Relaxed structures: AlOs on amorphous Al2O3

The learned potential PET-MAD made the oxide and the electrode by melting and quenching. DFT then relaxed the atoms toward forces of 0.1 eV/Å.

A periodic stack of oxide and electrode (Al98O87Os39), relaxed in r2SCAN:
224
Lattice="10.5 0 0 0 10.5 0 0 0 27.9888" pbc="T T T"
O 9.22 2.122 0.112
O 1.176 6.387 0.203
Al 1.941 2.73 0.337
O 6.764 6.441 0.348
O 9.203 8.041 0.345
O 4.747 9.904 0.396
Al 8.786 9.865 0.445
O 9.403 5.506 0.461
O 3.69 2.21 0.6
Al 5.072 1.05 0.671
O 0.541 3.676 1.044
O 2.156 9.179 1.023
Al 5.479 5.473 1.059
O 1.256 1.2 1.339
Al 7.807 7.49 1.259
O 3.869 6.094 1.358
O 7.342 9.119 1.504
Al 0.35 5.36 1.598
Al 9.583 2.079 1.853
O 8.955 0.377 1.961
O 6.176 1.143 2.064
O 8.23 3.208 2.446
O 6.195 4.824 2.496
Al 2.421 9.266 2.732
O 1.535 6.016 2.799
Al 7.316 10.346 2.752
O 7.811 6.772 2.871
Al 8.103 4.928 3.044
Al 3.218 6.303 2.951
Al 1.36 1.032 3.094
Al 6.823 2.364 3.149
O 9.849 5.256 3.237
O 3.063 0.328 3.362
O 0.118 2.259 3.36
O 0.817 9.803 3.421
O 3.202 7.947 3.648
O 3.804 5.054 4.013
O 6.497 9.203 4.037
O 7.6 1.081 4.136
O 5.552 2.982 4.19
Al 5.618 4.78 4.194
Al 0.572 5.964 4.301
Al 7.114 7.525 4.298
O 7.516 4.599 4.715
O 5.8 6.461 4.905
Al 0.487 2.889 4.975
Al 3.033 0.569 5.147
O 1.836 1.797 5.105
O 0.914 7.513 5.128
Al 0.532 9.294 5.079
O 1.269 4.552 5.242
Al 2.893 8.02 5.5
Al 3.065 4.768 5.633
O 8.218 7.642 5.606
Al 5.785 9.886 5.554
O 4.7 0.819 5.7
Al 8.272 1.156 5.77
O 9.45 2.652 5.841
O 2.175 9.629 5.765
O 9.674 10.185 5.779
Al 5.345 2.489 5.88
O 4.63 8.625 6.029
Al 8.121 3.838 6.181
O 3.365 6.446 6.253
O 7.028 2.455 6.442
O 4.282 3.777 6.353
Al 5.101 6.975 6.453
Al 8.537 9.05 6.535
O 7.241 10.254 6.499
O 8.461 4.995 7.459
O 6.274 6.977 7.76
O 9.058 8.232 7.965
Al 8.097 6.678 8.088
Al 8.73 4.409 9.249
Al 5.866 7.308 9.525
Al 9.478 8.642 9.714
Al 10.31 2.303 10.026
Al 2.903 5.001 9.989
Al 0.352 6.291 10.116
Os 3.011 7.817 10.123
Al 2.665 0.029 10.205
Al 6.029 0.795 10.352
Os 7.772 2.525 10.492
Os 8.308 6.482 10.62
Os 8.742 0.308 10.733
Os 2.171 2.565 10.794
Al 6.488 4.709 10.752
Os 4.807 9.223 11.111
Os 7.245 8.651 11.216
Os 1.1 8.438 11.264
Os 4.71 6.286 11.415
Os 0.514 0.355 11.625
Os 4.115 1.377 11.949
Al 0.62 4.154 11.976
Al 3.767 4.064 12.238
Os 6.146 2.739 12.398
Al 2.514 6.538 12.438
Os 10.495 6.473 12.583
Os 8.489 4.406 12.713
Al 8.711 1.863 12.8
Os 6.65 0.2 12.933
Al 8.949 9.515 12.867
Al 2.989 9.775 12.942
Al 8.103 6.94 13.258
Al 5.539 8.086 13.28
Al 2.066 2.163 13.35
Al 6.008 5.142 13.439
Os 0.539 10.484 14.012
Os 1.58 8.085 14.148
Os 1.863 4.7 14.18
Al 10.164 3.37 14.403
Al 5.002 0.828 14.607
Os 4.197 3.262 14.579
Os 4.005 6.508 14.575
Os 7.011 2.656 14.93
Al 10.499 6.113 15.015
Os 9.47 8.443 14.988
Os 8.752 0.698 15.052
Al 6.968 9.44 15.053
Al 8.156 4.928 15.252
Os 2.615 0.547 15.382
Os 6.742 7.003 15.408
Al 3.668 8.679 15.687
Al 5.686 4.714 15.975
Os 1.906 2.893 16.186
Al 3.261 4.895 16.448
Al 0.981 9.2 16.417
Al 0.234 1.136 16.521
Os 1.891 6.855 16.578
Os 9.279 3.085 16.659
Al 4.521 2.312 16.823
Os 6.985 0.826 16.963
Os 9.265 6.628 17.086
Os 8.963 9.521 17.243
Os 4.805 10.263 17.303
Os 4.702 6.944 17.381
Al 0.619 4.831 17.456
Al 6.73 8.511 17.589
Os 6.824 3.333 17.839
Al 7.034 5.914 17.805
Al 2.615 0.798 18.166
Os 2.433 8.65 18.317
Os 2.686 3.376 18.546
Os 4.833 4.574 18.557
Os 0.27 10.408 18.636
Al 8.684 1.471 18.661
Os 0.444 2.517 18.949
Al 8.992 4.338 18.862
Al 0.023 7.796 18.889
Al 2.826 6.215 18.96
Al 5.622 1.521 19.134
Al 4.679 8.663 19.344
Al 6.883 5.034 20.429
O 8.564 4.453 20.64
O 2.467 5.835 20.636
O 10.168 7.228 20.6
O 6.152 1.298 20.805
O 7.147 6.714 21.028
Al 10.006 3.561 21.338
Al 3.977 4.915 21.305
O 5.723 4.139 21.439
Al 1.036 6.46 21.431
O 8.027 9.176 21.513
Al 8.692 7.581 21.587
Al 6.94 10.46 21.776
Al 5.873 7.661 22.006
O 0.519 4.888 22.123
O 4.433 6.529 22.201
Al 6.177 2.605 22.257
O 5.555 9.465 22.481
O 3.192 4.014 22.726
O 1.671 7.473 22.706
O 7.409 1.297 22.876
O 9.566 2.878 22.859
O 4.85 1.758 23.122
O 9.388 7.208 23.232
Al 1.567 4.412 23.474
O 6.74 7.076 23.489
Al 3.197 6.798 23.552
Al 4.684 10.489 23.623
O 6.323 3.706 23.846
Al 8.716 1.89 23.946
Al 3.332 2.427 23.9
O 3.007 0.477 24.004
Al 6.141 5.465 24.13
Al 0.468 7.253 24.175
O 1.66 2.87 24.303
O 1.77 5.895 24.457
O 3.584 8.386 24.467
O 4.547 6.014 24.741
Al 8.215 7.306 24.65
O 0.726 9.005 24.728
O 10.017 1.046 24.911
Al 5.915 2.166 24.91
Al 2.353 9.631 24.904
O 5.715 0.3 25.03
O 8.319 9.118 25.113
O 7.647 2.074 25.369
O 4.281 2.77 25.423
O 7.344 5.864 25.449
Al 9.883 9.882 25.538
Al 0.579 2.369 25.591
O 9.866 6.99 25.7
Al 4.628 7.494 25.664
Al 6.828 9.765 25.949
O 10.319 3.807 26.11
O 6.014 8.284 26.174
O 2.505 9.845 26.633
O 1.486 1.704 26.934
Al 6.953 5.258 27
O 3.57 7.335 27.082
Al 7.651 2.011 27.164
Al 4.338 3.209 27.156
O 7.658 0.134 27.252
O 10.27 10.026 27.289
O 5.841 2.044 27.368
O 7.788 3.838 27.35
Al 10.126 6.839 27.421
O 2.769 4.182 27.479
O 5.287 4.712 27.465
Al 9.554 3.844 27.639
Al 1.349 0.105 27.847
Al 2.812 5.898 27.802
Al 3.462 8.969 27.824

A periodic stack of oxide and electrode (Al98O87Os39), relaxed in r2SCAN:
224
Lattice="10.5 0 0 0 10.5 0 0 0 27.9555" pbc="T T T"
O 9.729 1.158 0.103
O 4.88 1.167 0.268
O 2.249 2.055 0.268
O 7.122 2.803 0.417
O 6.685 7.784 0.531
O 2.046 10.118 0.552
Al 2.024 8.201 0.724
Al 8.087 1.403 0.912
O 3.936 8.219 0.952
Al 0.146 10.229 0.958
O 5.053 3.961 1.237
Al 6.858 4.481 1.22
O 0.151 3.419 1.253
Al 1.275 4.92 1.326
O 2.073 6.615 1.578
Al 2.327 1.099 1.703
O 0.464 8.575 1.736
O 10.236 5.646 2.029
Al 7.096 7.536 2.266
O 0.758 0.75 2.45
O 6.491 5.908 2.371
O 8.52 0.916 2.508
Al 9.574 4.061 2.489
Al 4.044 3.679 2.634
O 7.845 3.98 2.599
Al 4.377 8.477 2.633
O 2.498 4.513 2.716
Al 10.378 7.24 2.74
O 3.531 1.939 2.805
O 6.073 8.791 3.034
O 8.661 7.643 3.106
Al 2.527 6.215 3.221
Al 9.895 1.286 3.49
O 3.535 9.782 3.48
O 3.976 7.079 3.684
O 9.941 3.043 3.894
Al 4.162 0.874 4.018
Al 6.882 4.897 3.956
O 4.968 4.189 4.063
O 1.08 6.752 4.053
O 5.85 0.811 4.558
O 8.886 5.474 4.684
Al 6.311 9.583 4.666
O 6.635 6.528 4.879
Al 8.344 7.178 4.907
O 9.823 0.521 5.08
O 7.312 3.56 5.183
Al 9.103 3.853 5.273
Al 4.986 7.005 5.259
O 7.755 8.967 5.342
Al 3.229 9.366 5.37
O 3.253 0.645 5.534
O 4.933 8.781 5.538
Al 4.189 4.252 5.729
O 9.846 7.852 5.707
Al 6.485 2.112 5.783
Al 0.927 7.067 5.83
Al 9.34 9.514 5.917
O 2.54 3.648 6.018
O 2.095 8.325 5.997
O 4.287 5.849 6.265
O 4.865 2.668 6.354
Al 3.156 2.059 6.58
O 10.025 3.07 6.574
O 7.71 1.346 6.673
Al 9.434 1.395 6.729
O 0.688 5.682 6.914
Al 1.084 3.773 7.387
O 9.857 10.29 7.422
O 1.847 1.927 7.66
Al 0.113 5.961 8.663
Al 10.275 9.654 9.055
Al 2.046 1.93 9.437
Al 5.366 4.85 9.654
Os 0.667 3.925 10.002
Al 2.584 5.683 9.975
Os 8.97 7.573 10.04
Al 6.392 8.137 10.05
Al 8.662 3.539 10.496
Os 0.948 7.57 10.459
Os 8.124 9.933 10.534
Al 10.208 1.455 10.634
Os 1.599 10.276 10.599
Os 3.69 3.455 10.735
Os 7.421 5.835 10.736
Os 4.604 6.773 11.02
Os 3.672 1.06 11.415
Al 3.468 8.894 11.371
Al 9.974 5.601 11.587
Al 5.897 2.808 11.749
Al 5.877 10.391 11.681
Al 10.125 9.416 11.904
Os 7.951 1.44 12.143
Al 1.836 3.944 12.411
Al 4.428 5.016 12.657
Al 1.654 6.642 12.653
Al 1.593 1.077 12.787
Os 10.05 2.912 12.751
Os 7.85 4.482 12.809
Al 6.496 6.954 12.845
Os 7.885 9.323 13.121
Os 1.483 9.092 13.467
Os 3.796 2.624 13.582
Os 3.842 7.608 13.584
Os 3.862 10.36 13.789
Al 9.653 7.608 13.861
Os 9.902 0.717 13.961
Os 10.413 5.162 14.034
Al 6.016 1.295 14.053
Os 5.973 4.067 14.419
Os 5.919 8.86 14.447
Os 2.819 5.172 14.516
Os 1.384 2.683 14.713
Al 8.249 2.82 14.843
Al 8.019 5.694 15.095
Al 1.519 7.229 15.13
Os 7.84 0.103 15.343
Os 5.276 6.303 15.315
Os 1.908 0.156 15.561
Al 10.206 9.358 15.823
Os 4.24 1.369 15.998
Al 3.901 8.949 16.064
Al 3.757 3.72 16.277
Al 1.033 4.668 16.302
Al 7.531 8.147 16.311
Al 9.961 1.761 16.441
Os 9.807 6.898 16.367
Os 6.454 2.06 16.705
Os 9.116 4.151 16.904
Os 3.288 6.252 17.026
Al 6.534 4.521 17.09
Os 1.779 8.227 17.354
Al 1.906 2.085 17.575
Os 8.303 10.452 17.787
Os 0.382 0.055 17.917
Os 5.794 6.856 17.882
Al 5.723 10.351 17.863
Os 3.203 10.446 18.113
Al 8.254 6.151 18.253
Os 9.654 8.35 18.437
Os 2.468 4.329 18.503
Al 4.374 2.246 18.643
Al 8.091 2.461 18.602
Al 0.779 6.246 18.572
Al 4.039 8.284 18.743
Os 7.267 8.523 19.043
Al 0.103 3.632 19.17
Al 4.577 5.311 19.278
Al 1.385 9.104 19.602
Al 3.022 0.553 20.603
O 4.529 2.225 20.574
Al 3.203 3.558 20.793
O 10.15 3.461 20.984
O 4.593 4.837 21.04
O 7.273 8.768 21.095
O 7.138 1.078 21.22
Al 8.595 2.372 21.197
O 1.766 9.726 21.229
O 2.113 1.93 21.373
O 9.612 0.919 21.52
Al 8.206 10.205 21.683
Al 5.509 1.331 21.767
O 4.373 10.415 21.751
Al 0.331 10.308 22.019
Al 0.997 3.09 22.056
Al 7.033 7.402 22.125
O 5.197 7.416 22.203
O 2.29 4.332 22.273
O 9.651 9.042 22.341
Al 5.212 5.65 22.408
O 7.017 5.587 22.364
Al 4.401 8.933 22.68
O 8.156 2.874 23.041
O 5.747 1.897 23.42
O 7.848 10.358 23.45
Al 7.94 4.562 23.528
O 0.842 0.224 23.695
O 7.624 7.739 23.725
O 0.449 2.978 23.763
O 3.002 8.772 23.776
Al 3.017 4.378 23.881
O 4.58 5.304 24.031
Al 8.929 8.952 23.981
Al 7.455 1.448 24.155
O 5.335 9.291 24.153
O 3.367 2.811 24.325
O 9.376 5.211 24.343
Al 1.475 9.271 24.45
Al 0.187 1.513 24.716
Al 0.295 4.368 24.838
O 0.003 8.389 24.808
Al 4.835 2.177 24.976
O 1.86 5.215 25.024
Al 6.596 8.447 25.013
O 7.119 4.63 25.128
O 9.076 1.112 25.281
Al 3.933 9.61 25.252
O 6.426 1.348 25.681
Al 5.46 5.217 25.687
O 8.062 9.09 25.767
O 4.003 0.804 25.85
O 6.294 6.97 26.043
O 2.26 9.669 25.967
O 1.127 1.713 26.158
Al 8.608 4.905 26.171
O 5.02 3.573 26.333
O 10.029 3.828 26.384
Al 10.431 7.899 26.501
O 5.14 9.151 26.6
Al 8.816 0.01 26.71
Al 2.393 5.822 26.658
O 9.222 6.641 26.655
O 4.123 6.234 26.784
Al 2.471 0.776 26.886
Al 5.812 0.314 27.019
O 1.517 7.346 27.109
Al 7.626 6.997 27.249
O 10.037 9.338 27.411
Al 0.668 2.854 27.566
O 1.752 4.558 27.644
Al 5.026 7.649 27.556
O 7.506 5.263 27.691
O 7.408 0.121 27.827
Al 5.372 2.789 27.889

A periodic stack of oxide and electrode (Al98O87Os39), relaxed in r2SCAN:
224
Lattice="10.5 0 0 0 10.5 0 0 0 28.1927" pbc="T T T"
O 8.415 8.187 0.123
O 5.998 0.178 0.5
Al 6.749 9.009 0.471
O 8.459 1.765 0.634
O 0.387 10.42 0.606
O 5.823 7.474 0.66
Al 6.873 6.017 0.847
Al 9.691 7.189 0.847
Al 4.05 6.566 1.274
Al 1.726 9.3 1.321
Al 9.978 1.206 1.363
O 5.427 5.192 1.518
Al 2.582 1.775 1.56
Al 7.168 0.98 1.721
O 0.663 7.83 1.731
O 8.426 6.288 1.818
O 0.901 2.186 2.086
O 3.548 3.137 2.055
O 7.381 9.715 2.181
O 2.56 0.129 2.296
O 2.693 5.661 2.258
O 3.51 8.022 2.259
O 6.355 2.332 2.412
Al 5.268 3.636 2.41
O 9.289 1.028 2.976
Al 1.497 6.777 3.021
Al 2.984 4.26 3.301
O 0.136 5.671 3.472
Al 8.905 6.072 3.497
Al 0.155 1.754 3.748
Al 7.423 9.037 3.8
Al 2.745 0.414 4.046
O 4.672 4.336 3.968
Al 3.948 8.129 4.011
O 8.741 7.792 4.105
O 5.98 8.077 4.147
O 3.278 2.017 4.388
O 1.979 7.769 4.42
O 8.109 4.946 4.498
O 1.072 0.488 4.698
O 3.859 9.782 4.74
O 0.058 3.095 4.831
O 2.312 4.922 4.764
Al 0.592 4.851 5.177
O 7.449 10.301 5.173
O 4.197 6.926 5.308
Al 4.183 5.197 5.485
O 6.107 2.598 5.567
Al 4.311 2.436 5.723
Al 7.149 4.132 5.665
Al 5.925 7.237 5.798
Al 9.272 7.631 5.814
O 0.008 6.389 5.936
Al 7.351 1.427 6.057
O 5.998 5.436 6.119
Al 1.486 7.588 6.194
O 10.434 8.823 6.293
Al 0.833 10.291 6.347
O 8.425 2.824 6.386
O 7.655 7.793 6.517
Al 10.213 2.738 6.588
O 3.722 3.871 6.59
Al 3.975 9.853 6.564
Al 7.018 9.415 6.749
O 5.383 8.816 6.771
O 2.293 9.332 6.819
O 4.183 1.112 6.936
O 0.786 4.061 6.963
O 0.179 1.151 7.303
O 2.345 6.404 7.34
O 7.212 0.451 7.536
Al 2.365 4.49 7.721
Al 4.251 1.916 8.67
Al 2.836 6.761 9.079
Al 6.97 0.701 9.299
Al 0.327 0.818 9.252
Al 5.266 5.529 9.817
Al 2.661 9.553 9.767
Os 3.276 4.055 10.046
Os 6.054 2.992 10.174
Os 4.781 0.143 10.383
Os 2.416 1.671 10.416
Al 8.518 2.347 10.412
Os 4.678 7.969 10.417
Os 0.624 8.055 10.353
Al 8.717 7.353 10.508
Os 9.083 10.082 10.585
Os 7.625 4.892 10.765
Al 10.104 4.486 10.964
Os 1.603 5.93 11.137
Os 6.792 9.199 11.147
Os 0.06 1.955 11.701
Os 6.51 6.768 11.84
Os 1.07 10.085 11.761
Al 6.499 1.169 11.907
Al 2.955 7.991 12.088
Os 1.917 3.546 12.159
Os 4.431 2.823 12.298
Os 4.032 5.571 12.324
Al 3.468 0.5 12.41
Al 0.327 7.683 12.845
Al 6.328 4.435 12.927
Al 8.935 0.323 12.993
Os 8.202 2.754 12.991
Al 8.76 5.612 13.018
Os 8.41 8.251 13.104
Al 5.824 9.063 13.616
Al 1.726 5.622 13.747
Al 0.923 1.105 14.012
Os 10.424 3.515 13.971
Os 2.316 9.479 13.968
Al 5.987 2.197 14.3
Os 4.025 7.168 14.305
Os 2.663 3.277 14.528
Os 6.801 6.703 14.479
Os 10.206 9.345 14.793
Os 3.726 1.112 14.885
Os 4.945 4.553 15.01
Os 8.197 4.593 15.279
Al 8.426 2.006 15.358
Os 1.511 7.486 15.373
Os 7.758 8.862 15.527
Al 9.496 6.853 15.551
Al 4.17 9.252 15.714
Os 6.234 0.174 15.879
Os 0.515 4.855 16.014
Al 2.943 5.443 16.325
Al 1.204 2.443 16.422
Al 5.263 6.889 16.438
Al 1.637 9.895 16.634
Os 5.221 2.587 16.714
Al 9.475 0.121 16.79
Os 7.532 6.915 17.28
Os 3.822 0.669 17.401
Al 7.157 3.975 17.544
Os 9.399 2.735 17.589
Os 3.264 7.855 17.582
Al 7.278 1.297 17.92
Os 4.915 5 17.892
Al 9.3 5.284 17.866
Al 1.026 6.703 17.872
Al 5.398 9.273 18.131
Os 7.864 9.323 18.3
Al 3.404 3.127 18.393
Os 1.64 1.35 18.646
Al 0.893 3.931 18.662
Al 9.723 8.047 19.15
Al 9.675 0.775 19.204
Al 2.56 9.568 19.214
Al 3.216 6.005 19.346
Al 6.486 6.02 19.429
Al 7.997 9.738 20.712
Al 2.731 1.839 20.9
O 10.287 8.506 20.881
O 2.388 9.337 21.01
O 9.335 0.569 21.067
O 6.709 6.023 21.244
O 3.071 6.349 21.188
Al 0.71 10.207 21.362
O 4.397 1.179 21.487
Al 8.028 1.896 21.456
O 6.742 3.202 21.479
O 3.498 3.478 21.543
O 6.96 0.452 21.654
O 5.064 8.636 21.671
Al 3.317 8.049 21.751
O 1.251 1.541 21.904
Al 5.091 2.772 21.987
Al 6.422 7.528 22.146
O 7.944 8.442 22.099
O 9.101 3.139 22.167
Al 7.777 4.63 22.207
Al 2.773 4.921 22.248
Al 9.534 7.618 22.198
Al 5.367 10.369 22.172
O 9.179 5.849 22.285
Al 0.282 2.821 22.636
O 1.089 4.468 22.727
O 0.738 9.801 23.12
O 2.998 7.875 23.48
Al 10.412 5.555 23.57
O 0.172 7.305 23.563
O 3.67 5.259 23.738
O 5.233 2.787 23.752
O 5.936 7.293 23.828
O 2.928 1.25 23.932
O 7.266 4.812 23.859
O 5.388 10.377 23.931
Al 1.379 0.633 24.145
O 0.28 2.16 24.29
Al 1.406 8.401 24.282
Al 4.226 6.885 24.488
Al 4.432 1.413 24.673
Al 4.642 4.134 24.786
Al 6.807 6.097 24.877
O 10.209 4.871 25.156
O 1.695 9.803 25.381
Al 5.484 9.532 25.519
O 5.252 5.6 25.578
O 3.866 2.929 25.796
Al 0.151 3.094 25.834
O 8.194 6.718 25.84
O 1.84 7.089 25.764
O 4.332 8.197 25.782
O 4.79 0.504 26.195
O 9.879 9.343 26.338
Al 8.468 8.418 26.537
O 6.856 9.129 26.546
Al 9.092 5.27 26.624
O 1.045 1.583 26.65
O 9.169 3.388 26.741
Al 2.541 2.559 26.844
O 1.568 4.057 26.785
Al 2.958 8.002 26.836
Al 0.811 10.194 26.941
Al 1.538 5.825 27.035
O 6.169 2.665 27.529
Al 5.112 1.334 27.688
O 10.355 6.133 27.707
Al 7.785 3.106 27.788
O 2.246 9.222 27.833
O 7.704 4.959 27.869
O 3.018 6.543 27.925
O 3.353 1.695 28.165

A periodic stack of oxide and electrode (Al98O87Os39), relaxed in r2SCAN:
224
Lattice="10.5 0 0 0 10.5 0 0 0 27.1854" pbc="T T T"
O 7.926 3.317 0.066
O 8.915 5.854 0.078
O 5.904 6.696 0.339
O 8.111 0.621 0.407
O 5.212 3.387 0.513
Al 4.94 5.246 0.618
Al 7.695 7.102 0.565
O 3.167 5.452 0.974
Al 5.332 8.261 1.06
O 3.557 8.688 1.097
O 7.1 8.81 1.128
O 4.426 0.848 1.259
Al 2.73 10.347 1.348
Al 0.668 2.263 1.371
Al 6.769 3.424 1.39
O 0.631 6.457 1.408
Al 1.983 7.746 1.355
O 1.474 3.69 1.855
O 1.232 9.292 1.958
Al 8.341 0.935 2.103
O 2.017 1.302 2.072
O 6.261 4.884 2.211
O 6.899 1.98 2.394
O 9.765 1.975 2.415
O 8.228 6.887 2.362
Al 1.997 5.294 2.495
Al 5.376 1.109 2.732
O 8.784 9.876 2.748
Al 9.934 6.476 2.817
O 5.771 7.596 2.865
Al 7.316 8.74 2.946
O 2.58 7.04 2.955
Al 2.653 2.686 3.134
Al 10.461 9.428 3.255
O 6.016 10.109 3.303
O 3.203 4.361 3.482
Al 6.494 6.097 3.563
O 4.248 1.918 3.796
O 0.452 5.344 3.76
O 9.978 7.862 3.914
Al 10.306 1.828 4.101
O 1.399 2.5 4.378
O 0.161 0.147 4.47
Al 3.06 7.6 4.55
O 7.413 8.664 4.835
O 5.335 5.592 4.942
O 8.774 1.69 4.951
O 7.767 6.059 5.02
Al 5.932 9.653 5.044
Al 3.778 4.813 5.074
O 1.836 8.742 5.158
O 4.309 8.84 5.332
Al 8.828 7.607 5.389
Al 0.875 5.427 5.509
O 2.604 6.104 5.483
Al 4.719 2.042 5.626
O 6.004 0.764 5.8
O 6.198 3.253 5.892
O 3.52 3.354 6.013
Al 9.655 0.351 6.057
Al 1.944 2.393 6.091
O 3.168 0.943 6.202
Al 7.54 2.101 6.193
O 10.398 6.708 6.234
Al 2.962 9.715 6.206
Al 6.59 5.098 6.262
O 9.662 9.079 6.364
O 0.923 3.974 6.504
Al 0.707 8.259 6.479
O 0.425 1.53 6.718
O 8.544 3.518 6.971
O 8.375 0.846 7.258
Al 10.238 3.055 7.522
O 2.029 8.874 7.578
Al 8.103 4.198 8.621
Al 8.839 0.905 8.965
Os 6.173 5.843 9.021
Al 2.237 8.397 9.294
Al 6.051 8.553 9.382
Al 6.124 1.045 9.762
Al 4.025 4.978 9.938
Al 10.322 5.489 9.906
Os 10.111 3.015 9.994
Os 6.257 3.551 10.219
Al 8.011 7.105 10.159
Al 1.883 1.394 10.389
Os 10.276 7.836 10.743
Os 7.889 9.89 10.731
Al 4.112 10.203 10.676
Os 1.867 3.953 10.833
Os 4.195 7.597 10.775
Os 1.959 6.422 10.933
Al 10.25 0.038 11.184
Al 8.189 1.877 11.237
Os 4.283 2.324 11.154
Al 8.405 4.316 11.508
Os 1.924 9.301 11.504
Al 6.05 5.85 11.948
Os 6.526 8.411 12.3
Al 6.079 0.586 12.48
Os 0.5 1.963 12.605
Os 8.892 6.379 12.611
Al 2.829 0.801 12.755
Os 6.473 3.154 12.81
Al 0.426 4.681 12.804
Al 9.147 8.831 12.793
Al 3.465 6.665 13.029
Al 2.89 3.583 13.082
Os 0.861 7.33 13.081
Os 4.275 9.206 13.068
Os 8.644 0.765 13.361
Os 9.072 3.233 13.966
Os 0.718 9.881 14.112
Os 4.826 4.84 14.18
Os 4.586 1.928 14.251
Os 7.329 5.01 14.369
Os 7.534 7.537 14.447
Os 1.851 5.585 14.822
Os 6.391 9.953 14.75
Os 1.894 1.506 14.95
Al 5.033 7.751 14.903
Al 7.207 1.825 15.134
Os 2.345 8.17 15.066
Al 9.76 6.346 15.273
Al 9.043 9.371 15.309
Os 0.565 3.596 15.48
Al 3.912 10.255 15.474
Al 9.853 1.34 15.803
Al 3.321 3.467 15.794
Al 3.792 6.004 16.242
Os 5.849 3.502 16.268
Os 8.542 4.256 16.417
Os 6.234 6.072 16.508
Al 6.921 8.446 16.772
Os 1.802 10.153 16.846
Os 5.546 1.008 17.022
Os 8.091 0.116 17.223
Os 10.261 8.192 17.223
Os 4.308 8.421 17.312
Al 1.711 2.178 17.485
Al 0.26 5.318 17.546
Al 2.06 7.379 17.595
Os 2.544 4.554 17.834
Al 8.505 6.363 17.912
Al 7.511 2.383 18.016
Al 10.346 0.155 18.264
Al 3.571 0.212 18.445
Al 4.583 3.146 18.36
Os 6.724 4.666 18.661
Al 4.345 6.085 18.688
Al 6.085 9.784 18.783
Al 8.544 8.771 19.005
Os 6.463 7.302 19.092
O 9.882 5.667 19.204
Al 0.143 7.246 19.932
O 0.085 0.512 20.103
O 3.03 0.513 20.242
Al 8.964 4.546 20.261
Al 1.507 10.099 20.61
O 7.828 1.449 20.653
O 9.208 8.302 20.68
O 1.454 8.362 20.653
O 10.169 3.294 20.804
O 7.338 3.978 20.879
Al 9.505 1.606 20.986
O 0.995 6.036 21.117
O 4.92 2.824 21.213
Al 3.456 1.84 21.326
Al 6.995 5.709 21.272
Al 6.655 2.467 21.392
Al 1.036 4.285 21.527
O 6.472 7.46 21.497
O 2.546 3.338 21.713
O 8.813 5.685 21.728
Al 2.101 7.22 21.978
Al 7.978 8.346 21.995
Al 4.131 4.31 22.16
O 3.672 8.385 22.168
O 3.398 5.969 22.309
O 1.653 0.002 22.397
O 5.681 5.284 22.42
Al 4.921 7.084 22.466
O 7.382 9.768 22.715
O 4.029 0.956 22.848
O 9.545 1.144 22.758
Al 3.265 9.866 22.956
O 0.442 4.63 23.149
O 6.662 1.957 23.155
Al 9.896 6.209 23.231
Al 7.906 0.68 23.48
O 8.505 7.429 23.453
O 1.004 7.526 23.476
Al 0.558 0.795 23.559
Al 5.044 1.989 23.913
O 4.531 3.67 23.858
O 5.548 7.077 24.169
O 1.145 2.229 24.461
Al 5.324 5.226 24.555
O 3.135 9.262 24.62
Al 0.29 3.886 24.718
Al 7.293 7.127 24.713
Al 1.394 8.578 24.922
O 9.713 5.706 25
O 0.704 10.259 24.969
O 7.987 0.555 25.249
O 9.225 3.184 25.216
O 7.028 5.327 25.15
O 4.759 1.232 25.51
Al 4.088 10.042 25.889
Al 1.479 1.309 25.983
Al 8.427 4.625 25.982
O 4.272 5.118 26.001
O 1.122 4.749 26.133
O 7.849 8.078 26.105
Al 8.755 1.835 26.388
O 1.198 7.672 26.446
Al 0.12 6.215 26.629
O 5.514 9.401 26.603
Al 7.331 9.767 26.635
O 2.719 2.69 26.662
Al 2.742 4.48 26.683
O 2.63 0.152 26.762
O 0.074 1.713 27.004
Al 4.287 2.017 27.086
